Relaxed point defects in In6Li6Mg6Te17Se (P1)

Each is one defect in a periodic cell, named by the atoms that it adds and removes. Nearby atoms may have rearranged, and its site needn't be the most stable one. Unless it was free, the lattice is the bulk crystal's, which may come from another functional.

One interstitial Se atom (In12Li12Mg12Se3Te34, charge -1, atomic moments summing to 0.6 μB), loosely relaxed in r2SCAN:
73
Lattice="13.6523 0.0158 0.0086 -0.0094 0.0072 -14.8722 -6.8194 11.7817 7.4261" pbc="T T T"
Te 11.14 2.601 -12.038
Te 2.012 2.518 -11.944
Te 7.431 2.707 -11.896
Mg 4.707 1.654 -11.442
Li 2.479 5.174 -11.221
In -0.285 1.318 -11.086
Mg -2.257 5.216 -11.139
In 7.095 5.414 -11.112
Li 9.355 1.081 -10.545
Te 4.632 1.386 -8.521
Te -2.231 5.137 -8.36
Te 2.352 5.267 -8.418
Te 0.103 9.181 -8.374
Te 6.956 5.302 -8.266
Te -4.557 9.107 -8.33
Te -0.168 1.316 -8.239
Te 4.515 9.345 -8.244
Se 9.122 1.314 -8.127
Mg 2.253 2.611 -7.53
In 7.02 2.571 -7.506
In -0.008 6.492 -7.503
Mg 4.602 6.651 -7.459
Mg -2.283 10.393 -7.483
Li 9.278 6.554 -7.376
In 6.91 10.544 -7.405
Li 2.25 10.825 -7.359
Li 11.125 2.588 -7.277
Te 6.951 2.635 -4.664
Te 2.301 2.658 -4.733
Te 4.582 6.538 -4.669
Te 9.252 6.667 -4.666
Te -2.168 10.667 -4.692
Te 0.044 6.556 -4.645
Te 6.823 10.448 -4.552
Te 2.39 10.54 -4.583
Te 11.328 2.614 -4.517
Mg 4.593 1.264 -3.999
In 6.976 5.358 -3.852
In 0.094 9.261 -3.799
In 0.005 1.402 -3.68
Li 2.35 5.237 -3.721
Li -4.431 9.264 -3.735
Mg -2.274 5.215 -3.623
Mg 4.539 9.104 -3.578
Li 9.138 1.326 -3.305
Te 4.579 1.109 -1.258
Te 2.342 5.226 -0.955
Te 7.019 5.301 -1.044
Te -4.517 9.168 -0.999
Te -2.26 5.176 -0.854
Te 0.115 9.187 -0.947
Te 0.059 1.432 -0.822
Se 8.965 1.366 -0.809
Te 4.563 9.022 -0.767
Mg -2.258 10.472 -0.158
In 6.827 2.597 -0.15
Li 11.089 2.52 0.004
In 0.006 6.483 -0.048
Li 9.241 6.63 0.046
In 6.87 10.407 -0.003
Li 2.366 10.675 0.044
Mg 2.576 2.605 0.146
Mg 4.685 6.229 0.262
Se 4.829 3.471 1.479
Te -2.197 10.398 2.63
Te 0.143 6.486 2.799
Te 9.297 6.755 2.798
Te 2.34 10.621 2.826
Te 6.952 10.518 2.864
Te 4.724 6.732 3.02
In 0.138 9.192 3.632
Li -4.422 9.244 3.825
Mg 4.581 9.367 3.84

One interstitial Te atom (In12Li12Mg12Se2Te35, charge -2), loosely relaxed in r2SCAN:
73
Lattice="13.6523 0.0158 0.0086 -0.0094 0.0072 -14.8722 -6.8194 11.7817 7.4261" pbc="T T T"
Te 6.927 2.65 -12.09
Te 2.383 2.701 -12.082
Te 11.372 2.61 -11.938
In 7.014 5.382 -11.307
Mg 4.63 1.262 -11.25
Li 2.394 5.311 -11.159
In 0.072 1.448 -11.094
Mg -2.271 5.226 -11.088
Li 9.101 1.447 -10.71
Te 6.952 5.286 -8.552
Te 4.669 1.183 -8.492
Te 2.298 5.367 -8.412
Te -4.524 9.17 -8.378
Te 0.078 9.245 -8.359
Te -2.301 5.209 -8.319
Se 9.081 1.41 -8.214
Te 0.109 1.466 -8.235
Te 4.56 9.165 -8.248
In -0.055 6.54 -7.508
Mg -2.29 10.481 -7.482
Li 11.186 2.56 -7.389
Li 9.125 6.591 -7.445
In 6.885 10.469 -7.397
Mg 2.557 2.739 -7.307
Li 2.335 10.694 -7.337
In 7.044 2.562 -7.2
Mg 4.666 6.478 -7.186
Te 4.94 3.877 -5.865
Te 9.101 6.481 -4.699
Te -2.3 10.396 -4.69
Te 11.323 2.505 -4.593
Te 0.059 6.504 -4.65
Te 2.195 10.747 -4.574
Te 2.194 2.505 -4.482
Te 6.921 10.567 -4.538
Te 4.648 7.034 -4.379
Te 7.565 2.187 -4.164
Mg 4.845 1.538 -3.92
In 6.853 5.011 -3.913
Li 2.505 5.301 -3.835
In 0.074 9.197 -3.77
Mg -2.31 5.129 -3.746
Li -4.551 9.019 -3.696
In -0.088 1.296 -3.631
Mg 4.465 9.586 -3.538
Li 9.613 1.016 -2.99
Te 4.639 1.346 -0.996
Te -2.245 5.162 -0.956
Te 6.862 5.206 -0.999
Te 2.334 5.277 -0.998
Te -4.551 9.111 -0.953
Te 0.111 9.197 -0.905
Te -0.075 1.364 -0.769
Te 4.528 9.41 -0.754
Se 9.213 1.311 -0.572
In 7.06 2.544 -0.06
In -0.022 6.5 -0.071
Li 9.167 6.517 -0.089
Mg 4.613 6.664 -0.099
Mg 2.33 2.651 -0.011
Mg -2.301 10.393 -0.032
In 6.954 10.554 0.049
Li 2.282 10.869 0.132
Li 11.196 2.637 0.18
Te 9.29 6.627 2.637
Te 4.634 6.549 2.696
Te 0.072 6.534 2.784
Te -2.198 10.563 2.772
Te 6.926 10.41 2.897
Te 2.432 10.485 2.878
In 0.109 9.245 3.647
Li -4.396 9.134 3.747
Mg 4.61 9.086 3.809

One interstitial Te atom (In12Li12Mg12Se2Te35, charge -1, atomic moments summing to 0.6 μB), loosely relaxed in r2SCAN:
73
Lattice="13.6523 0.0158 0.0086 -0.0094 0.0072 -14.8722 -6.8194 11.7817 7.4261" pbc="T T T"
Te 6.928 2.646 -12.08
Te 2.364 2.701 -12.095
Te 11.362 2.621 -11.969
Mg 4.61 1.267 -11.278
In 6.987 5.368 -11.299
In 0.051 1.448 -11.118
Mg -2.268 5.222 -11.088
Li 2.399 5.279 -11.09
Li 9.134 1.421 -10.763
Te 4.656 1.206 -8.498
Te 6.966 5.308 -8.51
Te -4.521 9.169 -8.388
Te 0.067 1.446 -8.254
Se 9.093 1.39 -8.276
Te -2.247 5.191 -8.317
Te 2.388 5.296 -8.311
Te 0.105 9.21 -8.346
Te 4.558 9.187 -8.264
In 0.001 6.506 -7.466
Mg -2.273 10.447 -7.477
In 7.025 2.596 -7.43
Li 11.167 2.558 -7.404
Li 9.197 6.595 -7.449
In 6.893 10.478 -7.411
Li 2.329 10.716 -7.366
Mg 2.493 2.647 -7.281
Mg 4.702 6.534 -7.184
Te 5.011 3.765 -5.668
Te 9.157 6.55 -4.703
Te -2.289 10.397 -4.685
Te 11.243 2.536 -4.594
Te 0.076 6.496 -4.614
Te 6.926 10.567 -4.553
Te 2.201 10.735 -4.608
Te 2.149 2.485 -4.475
Te 4.641 7.035 -4.404
Te 7.558 2.289 -4.347
In 6.893 5.194 -3.864
Mg 4.81 1.457 -3.849
Li 2.507 5.273 -3.816
In 0.083 9.201 -3.762
In -0.163 1.301 -3.654
Mg -2.3 5.156 -3.704
Li -4.536 9.067 -3.671
Mg 4.471 9.603 -3.554
Li 9.62 0.965 -3.011
Te 4.639 1.334 -0.98
Te 6.878 5.225 -0.98
Te 2.346 5.275 -0.998
Te -2.244 5.172 -0.923
Te -4.531 9.124 -0.935
Te 0.127 9.201 -0.899
Te -0.104 1.365 -0.794
Te 4.525 9.392 -0.771
Se 9.167 1.333 -0.64
In -0.004 6.499 -0.058
Mg 4.605 6.662 -0.071
Mg 2.3 2.648 -0.027
In 7.036 2.559 -0.049
Li 9.185 6.539 -0.043
Mg -2.272 10.395 -0.021
In 6.947 10.54 0.036
Li 2.283 10.859 0.106
Li 11.172 2.626 0.153
Te 4.612 6.545 2.728
Te 9.264 6.626 2.689
Te 0.087 6.515 2.803
Te -2.194 10.541 2.78
Te 6.901 10.423 2.884
Te 2.399 10.501 2.863
Li -4.424 9.153 3.747
In 0.107 9.214 3.666
Mg 4.592 9.107 3.795

One interstitial In atom (In13Li12Mg12Se2Te34, charge +3), loosely relaxed in r2SCAN:
73
Lattice="13.6523 0.0158 0.0086 -0.0094 0.0072 -14.8722 -6.8194 11.7817 7.4261" pbc="T T T"
Te 2.336 2.673 -12.102
Te 11.362 2.501 -12.031
Te 6.955 2.608 -11.997
In 0.063 1.315 -11.265
Mg 4.594 1.304 -11.271
Mg -2.305 5.102 -11.232
In 6.842 5.305 -11.223
Li 2.337 5.232 -11.085
Li 9.22 1.488 -10.641
Te 0.277 1.163 -8.427
Te 4.559 1.208 -8.415
Te -4.489 9.266 -8.387
Te -2.161 5.103 -8.317
Te 2.319 5.283 -8.323
Te 6.803 5.345 -8.337
Te 0.115 9.217 -8.293
Te 4.469 9.353 -8.308
Se 9.064 1.83 -7.951
Li 9.194 6.721 -7.691
Li 11.743 2.301 -7.561
In 6.87 10.501 -7.502
Mg 2.374 2.666 -7.391
In 6.636 2.705 -7.405
Mg 4.527 6.733 -7.393
Mg -2.236 10.472 -7.39
In 0.044 6.581 -7.338
Li 2.279 10.871 -7.258
In 9.797 3.861 -6.36
Te 9.142 6.134 -4.805
Te 6.911 10.422 -4.663
Te 6.839 2.559 -4.56
Te 2.393 2.664 -4.609
Te 4.536 6.654 -4.597
Te -2.204 10.427 -4.612
Te 0.057 6.562 -4.528
Te 2.322 10.74 -4.464
Te 11.407 2.572 -4.417
In 0.211 1.187 -3.77
Li -4.453 9.194 -3.772
Mg 4.555 1.168 -3.669
Li 2.343 5.273 -3.664
In 0.16 9.27 -3.656
In 6.686 5.216 -3.63
Mg 4.525 9.303 -3.639
Mg -2.144 5.201 -3.414
Li 9.132 1.225 -3.26
Te -4.412 8.955 -1.059
Te -0.075 1.388 -0.959
Te 4.621 1.342 -0.874
Te 2.333 5.291 -0.93
Se 9.066 1.389 -0.807
Te 6.885 5.305 -0.839
Te 0.199 9.244 -0.814
Te 4.535 9.312 -0.839
Te -2.245 5.211 -0.712
In 7.031 10.281 -0.098
In 7.022 2.592 0.011
Mg 2.277 2.664 -0.015
Mg -2.253 10.3 0.016
Li 11.118 2.554 0.056
In 0.033 6.54 0.059
Mg 4.547 6.653 0.064
Li 2.365 10.898 0.134
Li 9.202 6.545 0.168
Te 4.532 6.592 2.85
Te -2.256 10.375 2.8
Te 6.944 10.364 2.763
Te 2.306 10.602 2.848
Te 0.063 6.489 2.902
Te 9.154 6.566 2.891
In 0.111 9.187 3.716
Li -4.461 9.095 3.799
Mg 4.522 9.235 3.763

One interstitial In atom (In13Li12Mg12Se2Te34, charge +2, atomic moments summing to 0.6 μB), loosely relaxed in r2SCAN:
73
Lattice="13.6523 0.0158 0.0086 -0.0094 0.0072 -14.8722 -6.8194 11.7817 7.4261" pbc="T T T"
Te 2.332 2.669 -12.072
Te 11.353 2.532 -12.019
Te 6.955 2.598 -12.01
Mg 4.594 1.289 -11.264
In 0.034 1.331 -11.223
Mg -2.294 5.127 -11.162
In 6.889 5.302 -11.209
Li 2.333 5.247 -11.086
Li 9.207 1.385 -10.692
Te 0.15 1.233 -8.373
Te 4.493 1.195 -8.414
Te -4.48 9.244 -8.395
Te -2.2 5.148 -8.309
Te 2.337 5.286 -8.322
Te 6.85 5.252 -8.321
Te 0.131 9.221 -8.3
Te 4.522 9.308 -8.297
Se 9.055 1.578 -8.123
Li 11.532 2.356 -7.52
In 6.725 2.526 -7.506
Li 9.198 6.737 -7.548
In 6.904 10.499 -7.467
Mg 2.322 2.675 -7.369
In 0.027 6.566 -7.371
Mg 4.577 6.683 -7.374
Mg -2.23 10.457 -7.4
Li 2.313 10.848 -7.322
In 9.491 3.942 -6.348
Te 6.894 2.614 -4.619
Te 2.389 2.664 -4.588
Te 9.196 6.441 -4.649
Te 4.569 6.632 -4.583
Te -2.215 10.416 -4.618
Te 6.93 10.439 -4.622
Te 11.413 2.587 -4.539
Te 0.068 6.542 -4.55
Te 2.337 10.671 -4.536
Mg 4.601 1.232 -3.675
In 0.137 1.263 -3.729
Li 2.36 5.269 -3.658
In 6.815 5.301 -3.66
Li -4.456 9.154 -3.703
In 0.155 9.246 -3.688
Mg 4.543 9.279 -3.642
Mg -2.172 5.182 -3.484
Li 9.173 1.277 -3.32
Te -4.45 8.983 -0.984
Te 4.629 1.339 -0.871
Te -0.06 1.39 -0.898
Te 2.343 5.292 -0.914
Se 9.082 1.383 -0.841
Te -2.238 5.181 -0.763
Te 6.889 5.282 -0.847
Te 0.171 9.226 -0.839
Te 4.549 9.294 -0.839
In 7.039 2.579 0.001
Mg 2.291 2.668 0.016
In 0.015 6.527 0.037
Mg -2.263 10.305 0.029
In 7.003 10.346 -0.044
Li 11.127 2.545 0.066
Li 9.204 6.515 0.139
Mg 4.572 6.643 0.075
Li 2.352 10.866 0.092
Te -2.225 10.421 2.813
Te 6.939 10.416 2.809
Te 2.331 10.598 2.84
Te 0.057 6.505 2.88
Te 4.561 6.581 2.868
Te 9.18 6.575 2.862
In 0.132 9.2 3.714
Li -4.456 9.114 3.779
Mg 4.542 9.235 3.772

Se in place of one Li atom (In12Li11Mg12Se3Te34, charge -1), loosely relaxed in r2SCAN:
72
Lattice="13.6523 0.0158 0.0086 -0.0094 0.0072 -14.8722 -6.8194 11.7817 7.4261" pbc="T T T"
Te 6.964 2.431 -12.007
Te 11.399 2.539 -11.994
Te 2.297 2.759 -11.967
In 0.06 1.289 -11.188
Mg 4.51 1.331 -11.141
In 7.445 4.984 -10.999
Mg -1.894 5.059 -10.967
Li 9.249 1.212 -10.77
Te 2.295 5.25 -8.48
Te -4.536 9.071 -8.382
Te 4.487 9.194 -8.381
Te -0.038 1.323 -8.311
Te 4.577 1.299 -8.296
Se 9.083 1.334 -8.265
Te 0.059 9.192 -8.311
Te -2.216 5.156 -8.233
Te 6.923 5.178 -8.249
Mg 4.524 6.547 -7.47
In 6.863 10.412 -7.509
In 7.018 2.481 -7.389
Li 11.15 2.53 -7.375
Mg 2.259 2.696 -7.392
In 0.043 6.483 -7.414
Mg -2.32 10.38 -7.391
Li 2.278 10.762 -7.423
Li 9.215 6.528 -7.326
Te 4.578 6.544 -4.663
Te 2.301 2.655 -4.594
Te 11.295 2.655 -4.589
Te 0.026 6.543 -4.565
Te 9.123 6.553 -4.59
Te 6.904 10.4 -4.634
Te -2.287 10.455 -4.583
Te 2.341 10.523 -4.626
Te 6.877 2.541 -4.542
Mg 4.528 1.254 -3.687
In -0.068 1.424 -3.709
In 6.87 5.243 -3.703
Li 2.332 5.268 -3.719
In 0.093 9.236 -3.707
Mg 4.547 9.164 -3.663
Mg -2.308 5.21 -3.6
Li -4.513 9.074 -3.581
Li 9.172 1.407 -3.275
Te 2.234 5.208 -0.97
Te 6.707 5.235 -0.877
Te 0.069 9.205 -0.853
Te 4.511 9.233 -0.855
Te -0.079 1.336 -0.837
Te 4.559 1.281 -0.849
Se 9.07 1.375 -0.786
Te -2.337 5.187 -0.835
Te -4.56 9.051 -0.833
In 6.988 2.566 -0.014
In -0.078 6.488 0.02
Mg 2.246 2.625 0.134
Li 11.126 2.574 0.099
Mg -2.327 10.399 0.051
In 6.878 10.455 0.061
Li 2.297 10.768 0.081
Li 9.072 6.479 0.175
Mg 4.314 6.629 0.249
Te 6.084 6.974 2.584
Se 3.455 6.786 2.724
Te 0.291 6.541 2.833
Te -2.361 10.405 2.85
Te 9.608 6.438 2.898
Te 6.749 10.553 2.907
Te 2.184 10.759 2.864
Li -4.634 9.008 3.746
Mg 4.26 9.111 3.651
In 0.048 9.224 3.684

Se in place of one Li atom (In12Li11Mg12Se3Te34, charge -3), loosely relaxed in r2SCAN:
72
Lattice="13.6523 0.0158 0.0086 -0.0094 0.0072 -14.8722 -6.8194 11.7817 7.4261" pbc="T T T"
Te 6.727 2.532 -12.04
Te 11.298 2.571 -11.978
Te 2.221 2.717 -11.949
In -0.044 1.311 -11.194
Mg 4.459 1.279 -11.156
Mg -1.985 5.211 -11.14
Li 8.972 1.322 -10.817
In 8.509 4.762 -10.7
Te 2.199 5.268 -8.456
Te -2.392 5.254 -8.374
Te 4.447 9.204 -8.357
Te 4.475 1.243 -8.293
Te -0.153 1.353 -8.305
Se 8.905 1.36 -8.277
Te -4.595 9.02 -8.349
Te 0.025 9.196 -8.307
Te 6.627 5.222 -8.243
Li 10.983 2.601 -7.491
In 6.82 10.415 -7.515
In 6.859 2.605 -7.416
Mg 2.192 2.692 -7.426
In -0.098 6.463 -7.445
Mg -2.37 10.378 -7.438
Li 2.25 10.754 -7.386
Li 8.935 6.439 -7.314
Mg 4.396 6.563 -7.349
Te 11.226 2.634 -4.669
Te 2.206 2.685 -4.609
Te -0.01 6.533 -4.576
Te 9.08 6.53 -4.58
Te -2.357 10.406 -4.625
Te 6.791 10.411 -4.635
Te 2.272 10.539 -4.561
Te 6.852 2.547 -4.543
Te 4.478 6.553 -4.545
In -0.153 1.388 -3.741
Mg 4.489 1.38 -3.674
Mg -2.322 5.179 -3.655
In 6.811 5.23 -3.685
Li -4.603 9.086 -3.705
In 0.011 9.222 -3.694
Li 2.256 5.253 -3.577
Mg 4.464 9.165 -3.576
Li 9.134 1.33 -3.316
Te -4.625 9.162 -0.988
Te -0.109 1.342 -0.855
Te 4.48 1.283 -0.863
Te -2.184 5.065 -0.918
Te 6.799 5.178 -0.87
Se 9.018 1.33 -0.819
Te 2.374 5.277 -0.835
Te -0.007 9.177 -0.83
Te 4.473 9.197 -0.765
Li 9.204 6.517 -0.095
In 6.939 2.477 0.081
Li 11.065 2.506 0.119
Mg 2.214 2.662 0.149
In -0.029 6.463 0.107
Mg -2.406 10.35 0.125
In 6.831 10.471 0.058
Li 2.206 10.801 0.093
Mg 4.62 6.596 0.427
Te -3.491 6.998 2.352
Te 7.068 6.826 2.655
Te 0.447 6.489 2.89
Se 4.29 6.592 2.918
Te 6.816 10.512 2.909
Te -2.278 10.552 2.904
Te 2.286 10.625 2.876
Mg 4.428 8.994 3.646
In 0.068 9.17 3.674
Li -4.556 9.024 3.761

Se in place of one Mg atom (In12Li12Mg11Se3Te34, charge +2), relaxed in r2SCAN:
72
Lattice="13.6523 0.0158 0.0086 -0.0094 0.0072 -14.8722 -6.8194 11.7817 7.4261" pbc="T T T"
Te 6.905 2.529 -12.055
Te 2.31 2.68 -12.052
Te 11.264 2.593 -11.916
Mg 4.556 1.279 -11.148
In 0.067 1.362 -11.069
In 6.835 5.134 -11.077
Li 2.475 5.257 -11.118
Se -2.238 5.129 -11.028
Li 9.004 1.215 -10.707
Te 2.359 5.263 -8.375
Te -4.491 9.165 -8.367
Te 4.591 1.325 -8.323
Se 9.047 1.337 -8.263
Te -0.023 1.354 -8.252
Te -2.28 5.125 -8.279
Te 6.87 5.218 -8.276
Te 0.099 9.261 -8.334
Te 4.547 9.261 -8.287
In 0.066 6.583 -7.508
In 6.916 10.495 -7.469
Li 11.122 2.382 -7.382
In 7.005 2.518 -7.388
Mg 4.591 6.635 -7.354
Li 9.104 6.634 -7.423
Mg -2.282 10.459 -7.378
Li 2.338 10.802 -7.396
Mg 2.31 2.658 -7.34
Te 0.044 6.547 -4.674
Te 9.216 6.553 -4.697
Te 6.957 2.56 -4.551
Te 11.361 2.622 -4.641
Te 2.331 2.659 -4.566
Te 4.622 6.573 -4.575
Te -2.275 10.434 -4.594
Te 6.885 10.526 -4.599
Te 2.368 10.591 -4.634
In 6.968 5.276 -3.767
In 0.122 9.25 -3.774
Mg 4.596 1.296 -3.718
In -0.018 1.369 -3.731
Mg -2.254 5.19 -3.65
Li 2.346 5.277 -3.703
Mg 4.556 9.216 -3.654
Li -4.504 9.072 -3.625
Li 9.247 1.333 -3.314
Te 4.615 1.324 -0.891
Te -0.07 1.383 -0.863
Te -2.184 5.203 -0.88
Te 2.378 5.274 -0.931
Te 6.947 5.258 -0.904
Te -4.485 9.066 -0.874
Te 0.145 9.244 -0.919
Te 4.552 9.268 -0.854
Se 9.124 1.376 -0.802
In 7.034 2.567 -0.059
In 0.046 6.564 -0.075
Mg 2.285 2.649 0.014
Li 11.144 2.64 -0.016
Li 9.27 6.496 0.007
Mg 4.646 6.612 -0.005
Mg -2.251 10.42 -0.01
In 6.939 10.425 0.01
Li 2.33 10.776 0.056
Te 0.268 6.638 2.783
Te 4.715 6.6 2.802
Te -2.214 10.455 2.788
Te 2.411 10.616 2.823
Te 9.215 6.411 2.883
Te 6.963 10.46 2.86
In 0.165 9.328 3.688
Li -4.4 9.144 3.803
Mg 4.596 9.232 3.791

Se in place of one Mg atom (In12Li12Mg11Se3Te34, charge -2), loosely relaxed in r2SCAN:
72
Lattice="13.6523 0.0158 0.0086 -0.0094 0.0072 -14.8722 -6.8194 11.7817 7.4261" pbc="T T T"
Te 2.268 2.556 -12.244
Te 6.96 2.512 -12.035
Te 11.342 2.54 -12.007
Mg 4.498 1.346 -11.234
In 0.057 1.365 -11.171
Li 2.314 5.05 -11.157
In 6.908 5.204 -11.203
Mg -2.315 5.108 -11.039
Li 9.203 1.26 -10.746
Te 4.565 1.447 -8.37
Te 2.29 5.309 -8.36
Te -0.059 1.352 -8.296
Te -2.285 5.13 -8.27
Te 6.909 5.22 -8.327
Te -4.484 9.118 -8.298
Te 0.088 9.225 -8.268
Te 4.594 9.179 -8.324
Se 9.088 1.302 -8.23
In 6.924 10.535 -7.459
In 7.034 2.531 -7.424
Mg 2.23 2.696 -7.387
In -0.084 6.525 -7.404
Mg 4.606 6.558 -7.364
Li 9.203 6.559 -7.365
Mg -2.286 10.517 -7.413
Li 11.142 2.512 -7.341
Li 2.384 10.678 -7.323
Te 2.272 2.502 -4.632
Te 6.948 2.54 -4.566
Te 11.354 2.566 -4.567
Te 0.124 6.465 -4.582
Te 4.641 6.469 -4.569
Te 9.238 6.563 -4.626
Te -2.237 10.442 -4.613
Te 6.861 10.431 -4.582
Te 2.359 10.486 -4.511
In 7.013 5.243 -3.698
Li -4.497 9.125 -3.662
In 0.076 9.18 -3.674
In -0.069 1.273 -3.564
Mg 4.583 1.341 -3.575
Mg -2.229 5.157 -3.615
Mg 4.576 9.111 -3.569
Li 2.542 4.97 -3.442
Li 9.243 1.228 -3.318
Te 2.071 6.621 -1.202
Se 3.227 4.32 -0.998
Te 7.192 5.164 -0.864
Te -4.428 9.161 -0.906
Se 9.25 1.226 -0.806
Te 0.209 1.382 -0.807
Te 4.667 1.383 -0.804
Te -2.307 5.098 -0.83
Te 4.714 9.086 -0.764
Te -0.079 9.433 -0.814
In 7.149 2.417 -0.068
Mg 4.709 6.209 -0.026
In 6.974 10.472 0.007
Li 2.377 10.664 0.029
Li 11.342 2.404 0.064
Li 9.297 6.624 0.126
In -0.33 6.697 0.117
Mg -2.386 10.644 0.116
Te 4.565 6.43 2.792
Te 2.357 10.496 2.834
Te 0.001 6.511 2.91
Te 9.176 6.553 2.864
Te 6.91 10.412 2.868
Te -2.242 10.486 2.901
Mg 4.572 9.085 3.727
In 0.106 9.21 3.755
Li -4.481 9.1 3.856

Se in place of one Mg atom (In12Li12Mg11Se3Te34, charge -4), loosely relaxed in r2SCAN:
72
Lattice="13.6523 0.0158 0.0086 -0.0094 0.0072 -14.8722 -6.8194 11.7817 7.4261" pbc="T T T"
Te 2.048 2.735 -12.059
Te 11.292 2.671 -11.965
Mg 4.613 1.73 -11.922
Te 7.287 2.637 -11.774
Mg -2.177 5.301 -11.125
Li 2.152 5.274 -11.09
In 6.987 5.317 -11.104
In -0.077 1.447 -11.045
Li 9.351 1.277 -10.596
Te 4.61 1.446 -8.642
Te -2.259 5.102 -8.319
Te 2.363 5.144 -8.292
Te 6.933 5.315 -8.251
Te -4.577 9.147 -8.312
Te 4.502 9.217 -8.325
Te -0.147 1.333 -8.181
Se 9.112 1.324 -8.13
Te 0.157 8.918 -8.133
In 6.981 2.56 -7.536
Mg -2.225 10.341 -7.491
In 6.825 10.591 -7.459
Mg 2.309 2.502 -7.409
Mg 4.575 6.588 -7.364
Li 9.271 6.583 -7.372
Li 2.276 10.824 -7.408
In 0.003 6.294 -7.325
Li 11.097 2.581 -7.245
Te 6.838 2.652 -4.711
Te -2.24 10.635 -4.709
Te 2.195 2.652 -4.614
Te 4.572 6.587 -4.573
Te 9.219 6.592 -4.632
Te 6.774 10.531 -4.582
Te 2.371 10.603 -4.599
Te 11.291 2.679 -4.477
Te 0.024 6.53 -4.487
Mg 4.453 1.206 -4.01
Li -4.536 9.231 -3.835
In 0.077 9.301 -3.813
In 6.936 5.325 -3.735
In -0.126 1.334 -3.557
Li 2.335 5.264 -3.561
Mg 4.513 9.205 -3.514
Mg -2.297 5.231 -3.444
Li 9.107 1.356 -3.217
Te 5.752 0.342 -1.788
Te -4.624 9.229 -1.092
Te 0.049 9.305 -0.976
Te 2.019 5.156 -0.893
Te 7.036 5.362 -0.923
Te 0.24 1.423 -0.802
Te 4.478 9.013 -0.754
Se 9.325 1.459 -0.685
Te -2.339 5.315 -0.696
Mg -2.348 10.57 -0.337
In 6.74 10.401 -0.038
In 7.167 2.607 0.088
Li 11.425 2.623 0.104
In -0.028 6.638 0.101
Li 9.178 6.792 0.124
Li 2.33 10.693 0.057
Mg 4.466 5.243 0.311
Se 4.599 2.647 0.477
Te -2.457 10.41 2.409
Te 6.796 10.468 2.847
Te 4.584 6.441 2.88
Te 9.197 6.7 2.882
Te 0.018 6.889 2.925
Te 2.313 10.656 2.869
Mg 4.456 9.135 3.718
Li -4.544 9.238 3.821
In -0.113 9.847 3.969

Se in place of one Mg atom (In12Li12Mg11Se3Te34, charge +1, atomic moments summing to 0.6 μB), relaxed in r2SCAN:
72
Lattice="13.6523 0.0158 0.0086 -0.0094 0.0072 -14.8722 -6.8194 11.7817 7.4261" pbc="T T T"
Te 11.253 2.426 -11.977
Te 6.919 2.575 -12.041
Te 2.312 2.676 -12.044
Mg 4.575 1.295 -11.158
In 0.053 1.332 -11.11
In 6.849 5.234 -11.141
Li 2.39 5.291 -11.141
Se -2.581 4.912 -10.861
Li 9.04 1.205 -10.729
Te 2.362 5.267 -8.381
Te -4.478 9.153 -8.369
Te 0.12 9.256 -8.368
Te 4.599 1.327 -8.329
Se 9.06 1.35 -8.268
Te -0.024 1.357 -8.277
Te 6.886 5.237 -8.314
Te 4.558 9.265 -8.3
Te -2.294 5.125 -8.172
In 0.055 6.584 -7.518
In 6.931 10.485 -7.464
Li 11.129 2.411 -7.359
In 7.013 2.542 -7.416
Mg 2.307 2.662 -7.357
Mg 4.604 6.629 -7.379
Li 9.116 6.621 -7.389
Mg -2.252 10.444 -7.4
Li 2.331 10.799 -7.407
Te 0.058 6.549 -4.671
Te 9.215 6.554 -4.661
Te 2.335 2.65 -4.575
Te 6.953 2.578 -4.571
Te 11.364 2.621 -4.611
Te 4.618 6.573 -4.593
Te -2.248 10.446 -4.607
Te 6.926 10.469 -4.598
Te 2.362 10.576 -4.64
In 6.957 5.282 -3.757
In 0.132 9.236 -3.761
Mg 4.607 1.292 -3.72
In -0.013 1.367 -3.719
Li 2.349 5.271 -3.709
Mg 4.56 9.217 -3.664
Mg -2.231 5.198 -3.638
Li -4.468 9.073 -3.624
Li 9.237 1.362 -3.303
Te 4.618 1.324 -0.89
Te -0.055 1.378 -0.854
Te -2.145 5.216 -0.877
Te 2.381 5.279 -0.948
Te 6.942 5.258 -0.895
Te -4.475 9.08 -0.879
Te 0.153 9.254 -0.915
Te 4.561 9.269 -0.86
Se 9.121 1.383 -0.798
In 7.033 2.566 -0.036
Li 11.147 2.648 0.001
Mg 2.296 2.666 0.026
Li 9.286 6.492 0.003
In 0.077 6.581 -0.001
Mg 4.635 6.612 0.009
Mg -2.241 10.425 0.009
In 6.947 10.442 0.002
Li 2.338 10.79 0.068
Te 9.179 6.509 2.827
Te 0.175 6.612 2.798
Te 4.633 6.602 2.809
Te -2.175 10.459 2.798
Te 2.43 10.678 2.835
Te 6.978 10.465 2.856
In 0.223 9.269 3.631
Li -4.379 9.151 3.797
Mg 4.593 9.245 3.766
